Relaxed structures: amorphous SiO2/HfO2 with an oxide layer of 75% Na and 25% B

Each slab has the added oxide between SiO2 below and HfO2 above. Learned potentials melted, quenched and relaxed it. DFT then relaxed only its middle, for up to 12 steps.

A slab (B2Hf24Na6O102Si24), relaxed in r2SCAN:
158
Lattice="10.5 0 0 0 10.5 0 0 0 28" pbc="T T F"
O 2.688 8.373 5.057
O 5.634 8.903 5.097
O 8.114 7.74 5.155
O 8.917 5.226 5.39
O 0.233 7.231 5.379
O 9.83 2.774 5.602
O 2.514 5.866 5.727
O 7.098 3.295 5.806
Si 9.237 6.753 5.817
Si 4.132 8.754 5.759
O 1.936 1.716 5.878
Si 1.753 7.309 5.905
Si 7.04 8.724 5.901
O 4.945 4.82 6.048
O 4.581 2.198 6.067
Si 8.638 3.799 6.103
O 7.721 10.191 6.121
Si 0.407 1.832 6.429
O 3.812 10.216 6.367
O 10.269 0.332 6.474
Si 5.612 3.394 6.471
Si 3.354 1.25 6.579
Si 3.883 5.871 6.623
O 4.424 7.41 6.647
Si 8.854 0.055 7.233
O 9.16 6.843 7.44
O 6.888 8.104 7.423
O 1.863 7.658 7.524
O 8.757 3.938 7.73
O 0.353 2.418 7.967
O 3.043 1.366 8.147
O 8.46 1.379 8.083
O 5.71 3.415 8.075
O 3.432 5.638 8.178
Si 8.254 7.881 8.295
O 9.001 9.326 8.278
Si 9.342 2.672 8.561
Si 2.546 6.866 8.802
O 3.32 8.05 9.537
O 7.774 7.121 9.593
Si 3.557 1.342 9.685
Si 5.634 3.662 9.672
O 1.473 6.169 9.753
O 5.723 5.285 10.041
O 4.389 10.45 9.981
O 4.324 2.744 10.078
O 9.319 2.779 10.184
O 6.816 2.948 10.484
Si 6.525 6.655 10.526
Si 4.232 8.907 10.548
O 2.208 1.38 10.612
O 5.578 7.978 10.682
O 1.564 3.914 11.143
Si 1.054 5.466 11.146
O 9.948 5.628 11.22
Si 8.148 2.674 11.363
Si 1.887 2.469 11.764
Na 10.046 10.267 11.763
O 7.364 6.373 11.874
O 8.193 1.208 12.027
O 3.484 8.987 11.969
Si 9.013 6.657 12.099
O 9.358 8.18 12.058
O 1.797 6.213 12.364
O 8.168 3.735 12.576
O 0.659 1.986 12.786
O 2.978 2.308 13.018
Hf 2.577 7.775 13.22
B 7.951 0.581 13.332
O 9.081 6.014 13.623
O 6.746 0.242 13.739
Na 7.707 8.478 13.773
O 9.158 0.224 13.95
Si 8.171 4.687 13.912
Si 1.692 2.12 14.096
O 1.235 8.773 14.162
Na 5.69 2.758 14.273
O 4.02 7.236 14.352
O 6.703 4.992 14.459
O 1.635 3.501 14.907
O 9.097 3.95 15.044
Na 5.116 9.584 15.07
O 1.588 0.946 15.188
O 4.225 4.277 15.22
Hf 10.409 9.779 15.202
Hf 5.231 6.133 15.46
Na 10.455 6.228 15.623
O 6.477 7.749 15.588
O 9.255 8.32 15.581
O 7.456 2.338 15.781
B 8.612 3.044 15.934
Si 2.81 4.028 15.927
O 2.157 5.358 16.515
O 3.07 2.756 17.026
Hf 7.773 8.192 17.04
O 3.638 10.015 16.989
O 9.294 2.808 17.108
O 0.636 9.949 17.116
Hf 2.2 0.811 17.335
O 4.508 6.319 17.264
O 8.5 6.381 17.349
O 8.368 10.289 17.272
Hf 7.349 1.731 17.743
O 0.955 7.223 18.008
O 6.235 3.399 18.179
O 5.685 0.907 18.31
Hf 2.707 6.247 18.284
O 6.201 8.532 18.291
O 0.713 1.356 18.696
Hf 4.649 9.598 18.703
Hf 9.826 10.184 18.678
Hf 4.474 2.818 18.751
O 0.858 4.763 18.783
Hf 9.883 6.349 18.777
Hf 10.249 3.179 18.887
Na 6.09 5.985 18.955
O 9.009 8.295 19.116
O 3.325 1.077 19.168
O 3.538 4.564 19.23
O 3.371 8.083 19.237
O 8.668 1.323 19.278
O 8.796 4.564 19.319
O 4.685 2.897 20.885
O 9.936 2.89 20.887
O 4.691 6.39 20.885
O 9.94 6.392 20.884
O 4.69 9.888 20.887
O 9.939 9.889 20.886
O 2.16 2.891 21.082
O 7.41 2.891 21.081
O 2.166 6.393 21.076
O 7.415 6.392 21.084
O 2.163 9.891 21.082
O 7.413 9.89 21.078
Hf 3.276 1.141 21.371
Hf 8.527 1.141 21.371
Hf 3.279 4.642 21.369
Hf 8.527 4.641 21.37
Hf 3.282 8.142 21.371
Hf 8.532 8.141 21.372
Hf 0.69 2.89 22.471
Hf 5.939 2.891 22.468
Hf 0.697 6.391 22.466
Hf 5.944 6.391 22.471
Hf 0.694 9.889 22.47
Hf 5.947 9.889 22.469
O 4.65 1.147 22.84
O 9.899 1.142 22.844
O 4.647 4.644 22.845
O 9.9 4.644 22.841
O 4.655 8.14 22.845
O 9.906 8.142 22.844
O 1.84 1.14 22.898
O 7.09 1.139 22.894
O 1.84 4.641 22.892
O 7.089 4.64 22.895
O 1.847 8.139 22.893
O 7.096 8.142 22.896

A slab (B2Hf24Na6O102Si24), relaxed in r2SCAN:
158
Lattice="10.5 0 0 0 10.5 0 0 0 28" pbc="T T F"
O 8.064 9.692 5.005
O 6.904 7.275 5.246
O 8.141 2.042 5.446
O 1.685 6.778 5.516
O 9.667 7.594 5.521
O 1.143 9.414 5.51
O 4.306 6.373 5.643
Si 8.178 8.204 5.71
O 1.596 1.596 5.824
O 2.412 4.269 5.884
Si 8.206 0.493 6
Si 0.683 7.931 6.044
O 10.346 3.455 6.199
Si 2.838 5.842 6.17
Si 5.647 7.048 6.299
Si 0.858 0.258 6.392
O 9.749 0.4 6.514
Si 1.409 3.101 6.457
Si 8.802 3.103 6.523
O 8.108 4.556 6.698
O 5.395 8.51 7.028
O 6.993 0.261 7.095
O 7.948 8.412 7.331
O 6.148 6.028 7.447
O 0.767 7.976 7.674
O 2.857 6.079 7.764
Si 6.639 9.309 7.763
O 8.52 2.298 7.92
O 1.36 10.481 7.915
O 1.627 2.932 8.044
Si 7.375 5.182 8.015
Si 0.899 9.18 8.765
O 6.852 3.969 8.949
O 8.442 5.939 8.975
Si 8.305 3.047 9.32
Si 3.028 5.65 9.331
O 6.347 9.346 9.332
Si 1.011 3.57 9.456
O 9.91 9.145 9.498
Na 4.148 2.395 9.606
O 9.869 3.596 9.572
O 4.075 4.523 9.601
O 1.484 5.101 9.706
O 1.891 9.327 10.035
O 3.357 7.037 10.158
O 7.897 2.216 10.616
O 1.685 2.626 10.59
Si 8.176 6.108 10.578
O 6.77 6.936 10.63
Si 6.521 8.55 10.745
Si 9.451 8.687 10.998
O 9.385 7.035 11.143
Na 5.386 4.887 11.329
O 7.92 9.162 11.34
O 7.92 4.727 11.397
O 5.108 8.632 11.516
Si 3.795 7.605 11.623
Si 1.66 9.594 11.637
O 3.891 2.501 12.049
Si 7.863 3.099 12.022
O 0.09 9.281 11.982
O 1.96 0.607 12.111
Si 2.275 2.221 12.076
O 2.65 8.525 12.31
Na 0.064 4.672 12.496
O 4.071 6.315 12.513
O 6.395 2.75 12.597
O 9.079 2.938 12.966
O 1.583 3.03 13.249
Si 4.928 2.76 13.372
Na 10.446 1.2 13.783
O 4.928 4.336 13.779
Si 4.194 5.812 14.135
O 4.654 1.588 14.412
O 9.016 9.948 14.398
O 9.802 7.7 14.553
B 8.713 8.591 14.563
O 0.08 5.055 14.652
O 2.734 5.469 14.667
O 7.455 8.17 14.721
Na 5.191 9.383 14.717
O 5.104 6.979 14.755
Na 8.189 3.495 15.122
O 2.734 9.922 15.102
B 8.405 0.341 15.296
Hf 1.638 3.815 15.266
O 8.238 5.68 15.44
Si 9.772 6.238 15.369
O 9.041 1.519 15.582
O 1.357 1.685 15.612
O 7.189 0.051 15.829
O 3.438 3.296 16.027
Hf 3.28 1.168 16.069
Hf 6.787 6.813 16.144
Hf 1.502 9.073 16.381
O 5.588 5.348 16.63
O 10.369 6.626 16.814
O 10.277 9.981 16.881
O 2.436 7.506 16.998
O 4.789 0.097 17.136
O 0.665 3.517 17.069
O 6.354 2.79 17.235
Hf 10.36 1.38 17.261
Hf 6.664 0.887 17.575
O 2.263 10.459 17.616
Hf 4.641 4.029 17.652
O 7.837 7.448 17.733
O 8.451 1.66 18.281
O 3.35 2.23 18.304
O 8.689 4.878 18.524
O 3.137 5.07 18.515
Hf 9.521 6.695 18.599
Hf 1.693 3.477 18.798
Hf 7.549 3.461 18.908
Hf 2.493 7.035 18.878
Hf 3.78 0.033 18.974
O 0.607 1.757 19.145
O 5.856 4.516 19.241
O 0.621 7.979 19.161
O 3.823 8.547 19.203
O 5.628 1.1 19.314
O 0.644 5.17 19.325
O 1.93 3.201 20.903
O 7.185 3.198 20.911
O 1.934 6.697 20.903
O 7.185 6.691 20.908
O 1.93 10.195 20.902
O 7.179 10.201 20.91
O 4.655 3.197 21.096
O 9.906 3.202 21.107
O 4.658 6.697 21.104
O 9.906 6.701 21.1
O 4.654 10.2 21.105
O 9.899 10.198 21.094
Hf 0.515 1.448 21.383
Hf 5.77 1.45 21.394
Hf 5.772 4.947 21.391
Hf 0.521 4.952 21.388
Hf 5.768 8.449 21.391
Hf 0.519 8.451 21.384
Hf 3.182 3.197 22.487
Hf 8.433 3.199 22.498
Hf 3.182 6.697 22.491
Hf 8.435 6.698 22.492
Hf 3.179 10.197 22.489
Hf 8.433 10.197 22.491
O 1.883 1.448 22.855
O 9.578 1.443 22.911
O 4.324 1.452 22.915
O 7.136 1.452 22.87
O 4.326 4.943 22.91
O 7.136 4.947 22.869
O 1.884 4.953 22.865
O 9.58 4.953 22.916
O 1.887 8.45 22.86
O 4.328 8.447 22.915
O 7.139 8.447 22.861
O 9.581 8.45 22.913

A slab (B2Hf24Na6O102Si24), relaxed in r2SCAN:
158
Lattice="10.5 0 0 0 10.5 0 0 0 28" pbc="T T F"
O 3.106 8.949 5.074
O 0.48 10.253 5.103
O 5.95 8.423 5.225
O 4.925 0.256 5.555
O 8.492 9.428 5.662
O 8.967 1.576 5.803
Si 4.584 9.181 5.752
Si 1.683 9.349 5.797
O 7.892 6.78 5.9
Si 9.61 0.079 5.981
Si 7.364 8.308 6.069
O 0.907 7.991 6.19
O 6.48 2.259 6.318
O 8.209 4.13 6.494
O 10.202 5.732 6.613
Si 8.014 2.541 6.725
Si 5.309 1.259 6.759
Si 8.597 5.654 6.844
O 3.987 2.076 7.127
O 2.145 10.183 7.109
Si 0.682 6.831 7.269
O 4.511 8.769 7.346
O 10.131 0.107 7.539
O 2.105 6.207 7.64
O 7.072 8.589 7.653
O 5.833 0.377 8.021
Si 1.116 0.447 8.102
O 1.533 2.036 8.087
O 8.243 2.182 8.297
Si 3.064 2.583 8.325
Si 5.747 9.278 8.291
O 3.358 4.165 8.393
O 8.265 6.064 8.394
O 0.012 7.313 8.673
Si 2.675 5.5 8.96
O 9.769 4.21 9.156
Si 10.134 5.803 9.419
Si 8.667 3.125 9.503
O 1.24 10.176 9.553
O 3.41 1.94 9.824
O 1.269 5.396 9.787
O 3.667 6.389 9.859
Na 7.852 7.691 9.88
O 5.961 9.284 9.942
O 7.329 3.751 10.219
O 6.091 1.455 10.606
O 9.255 2.082 10.604
O 9.602 6.278 10.887
Si 1.43 9.629 11.078
Si 2.634 1.884 11.249
O 1.416 3.019 11.188
Si 6.326 10.409 11.205
Si 6.437 2.892 11.282
O 2.286 8.209 11.332
Si 3.234 6.823 11.369
O 7.944 10.102 11.597
O 2.291 0.376 11.744
O 0.017 9.509 11.88
O 5.462 3.972 11.991
Si 8.962 2.453 12.136
O 2.558 5.476 12.126
Si 9.012 5.631 12.227
O 4.609 7.026 12.158
O 7.532 6.254 12.252
Si 2.115 3.937 12.37
O 9.309 4.027 12.361
O 7.388 2.393 12.544
O 5.431 10.327 12.487
O 3.276 2.727 12.559
Si 9.206 10.155 12.686
O 9.676 1.277 12.98
Hf 5.873 5.613 13.072
O 9.898 6.098 13.531
Na 4.365 8.835 13.47
O 1.157 3.943 13.686
Na 5.234 1.614 13.927
O 8.979 9.57 14.146
O 7.113 4.831 14.502
Si 0.223 5.03 14.453
O 4.943 6.436 14.665
Na 10.47 2.057 14.897
Na 9.888 7.805 15.026
O 1.126 5.969 15.403
O 9.816 4.163 15.528
B 4.619 7.29 15.651
O 4.958 8.614 15.719
O 3.888 0.933 15.804
B 2.949 1.907 16.001
O 3.21 3.237 16.12
O 1.653 1.425 16.192
Hf 7.659 4.561 16.32
O 6.023 3.286 16.509
O 3.822 6.741 16.635
O 6.341 0.493 16.841
O 9.587 1.092 16.869
O 9.24 6.147 17.023
Hf 4.418 4.625 17.081
O 6.268 5.82 17.06
Hf 0.634 5.208 17.205
O 9.943 9.006 17.233
Hf 4.488 10.034 17.176
Hf 8.107 10.235 17.174
Hf 0.915 10.421 17.288
O 2.453 9.173 17.458
O 2.506 5.212 17.874
O 7.957 3.274 18.12
O 7.576 8.523 18.07
O 0.373 3.562 18.236
Hf 6.076 2.173 18.32
Hf 2.925 7.247 18.419
Hf 9.337 7.435 18.521
O 4.654 8.501 18.537
Hf 9.555 2.212 18.607
Hf 6.149 7.122 18.599
Na 2.496 2.926 18.744
O 4.672 3.487 18.655
O 0.794 6.779 18.659
O 4.608 0.756 18.82
O 7.97 0.704 18.946
O 0.739 0.754 19.006
O 4.484 6.032 19.075
O 7.896 6.173 19.161
O 2.663 1.998 20.668
O 6.164 1.998 20.671
O 9.664 1.999 20.671
O 6.164 7.246 20.674
O 2.665 7.25 20.677
O 9.667 7.25 20.674
O 2.667 4.723 20.866
O 6.166 4.719 20.868
O 9.667 4.723 20.871
O 2.667 9.971 20.869
O 6.167 9.969 20.866
O 9.665 9.971 20.868
Hf 0.915 0.586 21.152
Hf 4.418 0.584 21.151
Hf 7.918 0.586 21.154
Hf 0.917 5.838 21.159
Hf 4.417 5.837 21.156
Hf 7.917 5.835 21.156
Hf 2.666 3.248 22.254
Hf 6.166 3.247 22.257
Hf 9.666 3.248 22.257
Hf 2.665 8.5 22.262
Hf 6.166 8.499 22.258
Hf 9.665 8.499 22.258
O 0.916 1.953 22.624
O 4.416 1.952 22.622
O 7.917 1.952 22.628
O 0.915 7.204 22.632
O 4.418 7.203 22.63
O 7.917 7.203 22.627
O 0.919 4.393 22.681
O 4.416 4.394 22.681
O 7.915 4.393 22.683
O 0.915 9.647 22.681
O 4.417 9.645 22.682
O 7.914 9.644 22.682

A slab (B2Hf24Na6O102Si24), relaxed in r2SCAN:
158
Lattice="10.5 0 0 0 10.5 0 0 0 28" pbc="T T F"
O 5.563 3.87 5.139
O 8.309 4.967 5.153
O 2.836 3.386 5.373
O 0.028 6.51 5.412
O 0.514 9.245 5.528
O 0.252 3.848 5.636
O 1.137 1.319 5.831
Si 7.028 4.199 5.841
Si 9.777 5.136 5.875
O 6.629 0.207 6.033
O 7.637 2.713 6.049
Si 4.324 3.213 6.015
O 9.182 0.542 6.052
O 4.456 1.588 6.144
Si 1.472 2.885 6.109
Si 0.607 7.782 6.243
O 4.326 9.26 6.192
Si 0.201 0.11 6.364
Si 7.81 1.194 6.549
Si 5.103 0.162 6.585
O 2.194 7.564 6.561
O 6.644 5.121 7.136
Si 3.623 8.075 7.131
O 4.559 6.758 7.345
O 4.365 4.037 7.438
O 9.522 5.233 7.462
O 10.154 7.907 7.566
O 1.792 2.909 7.701
Si 5.218 5.362 7.904
O 0.399 10.289 7.985
O 5.194 0.178 8.193
O 7.838 1.337 8.151
O 3.38 8.829 8.557
Si 10.381 8.952 8.798
Si 9.39 4.711 8.992
Si 1.671 3.381 9.244
O 8.112 3.744 9.242
O 0.14 3.822 9.427
O 5.613 5.798 9.371
Si 4.365 9.835 9.374
Si 7.838 2.158 9.536
Na 7.53 7.719 9.705
O 9.117 9.496 9.68
O 2.572 4.636 9.774
O 9.356 6.036 9.945
O 0.668 7.97 9.859
O 6.405 2.034 10.293
O 2.059 2.26 10.286
O 5.409 8.963 10.253
O 3.418 0.118 10.402
O 0.752 0.091 10.501
O 8.985 1.532 10.483
Si 9.67 0.115 10.826
Si 5.286 5.804 10.949
Si 10.444 6.896 10.863
Si 2.103 0.842 11.04
O 5.609 4.31 11.327
Si 2.532 5.235 11.308
O 3.772 6.289 11.286
O 1.111 5.98 11.511
Si 5.861 2.751 11.641
O 6.236 6.899 11.613
Si 5.877 8.53 11.805
O 7.389 9.082 11.758
O 9.562 7.583 11.994
O 4.442 2.202 12.216
O 9.502 10.171 12.355
O 2.025 0.86 12.618
O 2.844 4.255 12.553
Si 8.679 8.775 12.745
O 6.937 2.652 12.837
O 4.952 8.801 13.025
Na 2.757 8.973 13.173
Si 3.838 3.232 13.387
O 5.232 3.911 13.97
B 6.424 3.119 14.06
O 8.32 8.578 14.231
O 3.091 2.587 14.624
Na 4.865 6.831 14.55
Hf 1.66 1.051 14.689
O 0.951 9.579 14.805
Na 5.293 0.027 14.999
Na 9.166 0 15.052
O 10.435 1.966 15.199
O 6.986 2.721 15.173
O 3.136 10.259 15.193
O 2.846 7.897 15.364
B 2.166 9.216 15.531
Na 10.202 7.881 16.344
O 1.886 1.489 16.828
O 8.341 6.525 16.797
O 5.143 1.577 16.934
O 5.335 6.828 16.859
O 8.482 9.381 16.931
Hf 0.102 2.83 17.01
O 1.764 4.073 16.968
O 5.131 4.099 17.008
O 1.872 9.202 17.022
O 5.357 9.336 16.983
O 8.752 3.72 17.075
Hf 6.811 2.897 17.204
Hf 3.689 8.105 17.236
Hf 3.489 2.749 17.361
Hf 7.054 7.923 17.377
O 10.302 1.243 18.181
O 0.052 6.425 18.248
O 7.199 1.266 18.332
Hf 8.758 5.395 18.394
O 3.308 6.509 18.391
Hf 1.677 0.089 18.478
Hf 5.277 0.199 18.495
Hf 5.219 5.452 18.508
Hf 1.608 5.324 18.584
Hf 8.794 10.417 18.561
O 3.453 1.297 18.78
O 6.895 4.06 18.916
O 6.967 6.575 18.893
O 3.558 9.292 18.943
O 0.03 3.957 18.985
O 3.508 4.01 18.999
O 6.964 9.277 19.029
O 0.031 9.383 19.046
O 1.74 5.199 20.649
O 5.239 5.198 20.649
O 1.731 10.448 20.636
O 5.236 10.446 20.635
O 8.734 10.45 20.636
O 8.741 5.203 20.655
O 1.735 2.672 20.84
O 5.238 2.671 20.837
O 8.737 2.675 20.844
O 1.739 7.919 20.832
O 5.237 7.917 20.833
O 8.738 7.921 20.841
Hf 3.487 3.787 21.129
Hf 6.987 3.789 21.134
Hf 10.488 3.789 21.136
Hf 3.488 9.035 21.115
Hf 6.987 9.034 21.119
Hf 10.489 9.037 21.117
Hf 1.734 1.197 22.223
Hf 5.235 1.197 22.222
Hf 8.734 1.197 22.225
Hf 1.741 6.452 22.231
Hf 5.238 6.45 22.232
Hf 8.74 6.454 22.237
O 3.491 5.155 22.604
O 6.988 5.155 22.609
O 10.495 5.156 22.612
O 3.486 10.404 22.587
O 6.984 10.402 22.592
O 10.483 10.402 22.592
O 3.485 2.344 22.653
O 6.984 2.344 22.656
O 10.485 2.343 22.658
O 3.489 7.6 22.651
O 6.986 7.598 22.653
O 10.492 7.6 22.651

A slab (B2Hf24Na6O102Si24), relaxed in r2SCAN:
158
Lattice="10.5 0 0 0 10.5 0 0 0 28" pbc="T T F"
O 8.124 0.929 5.048
O 9.106 3.44 5.248
O 7.974 6.078 5.192
O 0.269 1.223 5.32
O 7.489 8.835 5.265
O 5.513 0.102 5.361
Si 9.298 1.867 5.686
Si 7.098 10.354 5.71
O 2.879 0.58 5.86
Si 7.268 7.373 5.945
O 4.642 2.486 5.953
Si 8.251 4.642 5.97
O 5.643 7.14 5.985
O 1.047 9.253 6.124
Si 1.318 0.357 6.24
Si 4.408 0.924 6.244
O 6.774 4.021 6.17
O 4.247 4.987 6.207
O 2.831 7.26 6.304
Si 5.257 3.793 6.639
Si 4.265 6.544 6.627
Si 1.547 7.996 7.031
O 7.22 0.104 7.321
O 9.171 1.807 7.306
O 0.276 7.023 7.313
O 9.016 5.047 7.36
O 8.074 7.434 7.379
O 4.71 0.629 7.834
O 1.049 0.831 7.777
Si 9.333 6.546 7.933
O 5.75 8.758 8.138
O 4.401 6.579 8.249
O 5.366 3.629 8.252
O 2.059 8.61 8.438
Si 6.03 10.327 8.375
Si 10.263 1.562 8.458
O 2.837 3.448 8.811
O 0.179 3.036 9.026
Si 5.22 7.612 9.162
Si 4.33 3.511 9.504
O 9.315 6.537 9.562
O 9.636 0.752 9.71
O 6.506 0.312 9.803
Si 1.552 3.442 9.812
O 6.378 6.78 9.89
Si 2.617 8.734 9.945
O 4.187 8.391 10.122
Na 8.598 3.942 10.203
O 4.701 2.172 10.328
O 1.262 4.918 10.387
O 2.388 10.24 10.461
O 4.25 4.706 10.602
O 1.834 7.577 10.726
O 9.673 8.857 10.763
O 1.796 2.329 10.946
Si 5.754 1.137 10.975
Si 9.336 7.306 11.042
Si 9.655 10.425 11.129
Si 1.452 6.176 11.405
Si 6.684 6.221 11.415
Si 1.925 0.832 11.584
O 7.072 4.705 11.629
O 6.894 2.03 11.742
O 7.928 7.213 11.829
O 5.089 0.036 11.908
O 10.447 6.514 11.932
O 0.434 0.367 11.99
O 8.41 0.268 12.085
Si 4.186 5.267 12.154
O 5.252 6.541 12.184
O 2.651 5.789 12.421
B 7.879 1.433 12.582
O 2.853 0.897 12.858
O 4.641 4.282 13.298
Si 4.349 0.429 13.354
O 8.118 2.079 13.715
Hf 6.413 3.372 13.794
O 5.188 1.7 13.874
Na 5.308 7.923 13.968
O 10.433 4.636 14.11
O 4.34 9.753 14.377
B 0.737 3.709 14.472
O 7.493 5.046 14.642
O 1.481 2.796 14.847
Hf 9.316 5.654 15.608
Na 3.551 2.991 15.652
O 5.94 3.294 15.688
O 10.023 7.408 15.842
Na 5.602 0.422 15.923
O 5.381 7.117 15.984
Hf 6.221 5.325 16.3
Na 9.047 2.215 16.452
Na 2.139 8.601 16.826
O 7.915 6.45 16.904
O 10.281 4.554 16.958
O 4.522 4.591 17.285
O 4.162 9.75 17.342
O 0.116 9.542 17.417
O 7.243 1.401 17.531
Hf 9.061 8.216 17.51
O 7.224 9.099 17.513
O 3.964 1.899 17.693
O 7.285 4.237 17.671
Hf 5.204 8.102 17.713
Hf 5.749 2.83 18.029
O 3.464 7.17 18.225
O 0.245 2.003 18.369
Hf 0.351 3.924 18.735
O 5.91 6.535 18.828
Hf 0.357 0.147 19.01
Hf 7.173 0.085 19.017
Hf 3.982 0.369 18.977
Hf 3.97 5.448 19.023
Hf 7.718 5.646 19.085
O 9.143 7.034 19.055
O 2.198 4.363 19.405
O 2.165 9.981 19.447
O 5.69 1.428 19.512
O 5.538 9.398 19.508
O 9.051 9.818 19.473
O 5.547 4.131 19.615
O 9.116 4.177 19.599
O 0.383 0.235 21.193
O 3.882 0.242 21.19
O 7.383 0.243 21.192
O 0.386 5.485 21.197
O 3.883 5.494 21.195
O 7.382 5.495 21.197
O 0.385 2.96 21.388
O 3.884 2.968 21.391
O 7.387 2.969 21.385
O 0.383 8.209 21.378
O 3.884 8.216 21.392
O 7.383 8.216 21.391
Hf 2.133 4.081 21.68
Hf 5.635 4.085 21.676
Hf 9.137 4.083 21.679
Hf 2.132 9.33 21.672
Hf 5.633 9.333 21.677
Hf 9.134 9.332 21.673
Hf 0.383 1.492 22.779
Hf 3.882 1.495 22.776
Hf 7.384 1.499 22.774
Hf 0.383 6.747 22.777
Hf 3.883 6.745 22.781
Hf 7.383 6.748 22.782
O 2.132 0.2 23.144
O 5.63 0.205 23.147
O 9.132 0.202 23.145
O 5.631 5.454 23.15
O 2.131 2.642 23.208
O 5.636 2.645 23.2
O 9.134 2.644 23.205
O 2.136 5.452 23.151
O 9.134 5.454 23.15
O 2.128 7.894 23.203
O 5.634 7.896 23.209
O 9.137 7.896 23.201

A slab (B2Hf24Na6O102Si24), relaxed in r2SCAN:
158
Lattice="10.5 0 0 0 10.5 0 0 0 28" pbc="T T F"
O 4.651 5.591 5.14
O 7.371 4.934 5.168
O 1.428 1.684 5.415
O 9.384 2.866 5.41
O 2.756 3.813 5.376
O 6.246 7.569 5.355
O 9.777 0.232 5.68
Si 6.162 5.963 5.657
O 4.251 1.66 5.842
Si 10.389 1.69 5.984
O 6.855 2.518 6.02
Si 8.045 3.649 5.997
Si 3.29 5.213 5.959
O 2.093 6.323 5.971
O 6.211 10.37 5.981
Si 2.782 2.344 6.064
O 8.3 8.687 6.128
O 0.492 8.458 6.318
Si 6.706 8.83 6.301
Si 5.757 1.38 6.455
Si 9.676 9.382 6.564
Si 1.117 7.121 7.01
O 6.214 5.723 7.263
O 8.59 4.231 7.436
O 3.717 4.89 7.489
O 10.267 6.33 7.496
O 10.495 1.789 7.615
O 2.528 2.356 7.683
O 6.161 8.542 7.798
O 5.701 1.542 8.068
O 9.468 9.701 8.134
O 0.676 4.146 8.3
Si 9.78 4.975 8.262
Si 5.046 5.304 8.295
O 2.06 7.514 8.281
Si 1.121 2.605 8.457
O 5.524 4.02 9.131
O 4.923 6.642 9.222
Si 5.609 8.139 9.239
Si 5.486 2.428 9.386
O 4.466 9.245 9.628
Si 9.947 9.667 9.65
O 1.003 9.344 9.669
O 9.29 5.144 9.802
Si 1.64 7.842 9.819
O 1.052 2.098 9.987
O 4.054 2.095 10.075
O 6.658 1.994 10.394
O 0.583 6.787 10.351
O 6.758 8.3 10.354
O 9.174 9.727 10.95
O 2.725 7.981 10.998
Si 10.247 5.579 11.085
Si 3.824 9.162 11.118
O 0.801 4.327 11.385
Si 1.001 2.733 11.497
O 3.203 0.078 11.573
Si 3.713 1.619 11.575
Si 6.652 1.521 11.943
Si 6.614 8.8 11.933
O 6.857 10.436 12.074
O 2.466 2.459 12.176
O 4.943 8.707 12.172
O 10.384 2.012 12.406
O 5.077 1.794 12.468
O 9.683 6.008 12.476
O 7.753 2.484 12.648
Na 9.464 8.251 12.832
O 7.279 7.829 12.952
Si 9.159 2.299 13.513
Na 7.819 5.663 13.867
Na 0.941 4.937 13.961
O 8.916 0.812 14.225
Na 4.952 8.108 14.313
O 9.687 3.452 14.509
Na 0.784 0.606 14.684
Na 4.52 1.717 14.786
O 3.434 3.902 14.805
O 0.071 8.784 14.774
O 2.551 8.787 14.849
O 5.834 4.54 15
O 6.632 9.68 14.987
Si 7.571 0.483 15.156
B 1.302 8.395 15.191
O 6.65 1.789 15.263
B 4.503 4.628 15.267
O 4.132 5.379 16.408
O 1.225 7.693 16.448
O 1.165 2.437 16.466
O 1.121 5.025 16.528
O 8.274 5.008 16.578
O 4.773 7.881 16.596
O 8.338 10.443 16.573
O 8.397 2.503 16.741
Hf 6.658 3.508 16.671
O 8.165 7.863 16.664
O 1.199 10.204 16.746
O 4.562 10.428 16.673
O 4.666 2.787 16.826
Hf 2.795 3.695 16.891
Hf 9.978 3.69 16.894
Hf 9.925 8.9 16.936
Hf 3.046 9.028 16.983
Hf 6.431 8.979 16.97
Hf 1.219 6.295 18.133
Hf 8.158 6.316 18.097
Hf 4.704 6.358 18.125
Hf 1.208 1.1 18.188
Hf 4.691 1.235 18.199
Hf 8.287 1.17 18.26
O 10.002 7.431 18.314
O 2.932 7.485 18.34
O 2.868 2.239 18.396
O 6.521 2.2 18.358
O 6.341 4.915 18.377
O 6.43 7.44 18.418
O 10.055 2.265 18.481
O 2.892 4.929 18.588
O 9.974 4.914 18.584
O 6.494 10.193 18.579
O 9.879 10.154 18.598
O 2.942 10.21 18.661
O 1.189 0.805 20.277
O 4.683 0.803 20.271
O 8.192 0.806 20.269
O 1.189 6.053 20.273
O 4.687 6.054 20.273
O 8.19 6.057 20.271
O 1.187 3.531 20.467
O 4.684 3.533 20.462
O 8.186 3.535 20.464
O 1.19 8.78 20.465
O 4.685 8.782 20.469
O 8.189 8.786 20.465
Hf 2.936 4.652 20.758
Hf 6.436 4.652 20.756
Hf 9.936 4.651 20.756
Hf 2.937 9.901 20.762
Hf 6.437 9.9 20.756
Hf 9.94 9.902 20.758
Hf 1.187 2.067 21.858
Hf 4.685 2.066 21.852
Hf 8.187 2.065 21.851
Hf 1.187 7.316 21.856
Hf 4.687 7.315 21.857
Hf 8.188 7.318 21.853
O 2.938 0.778 22.231
O 6.438 0.776 22.222
O 9.937 0.777 22.228
O 2.937 6.027 22.228
O 6.438 6.027 22.225
O 9.938 6.028 22.225
O 2.937 3.219 22.284
O 6.434 3.216 22.278
O 9.934 3.218 22.282
O 2.936 8.468 22.289
O 6.437 8.467 22.282
O 9.938 8.47 22.283
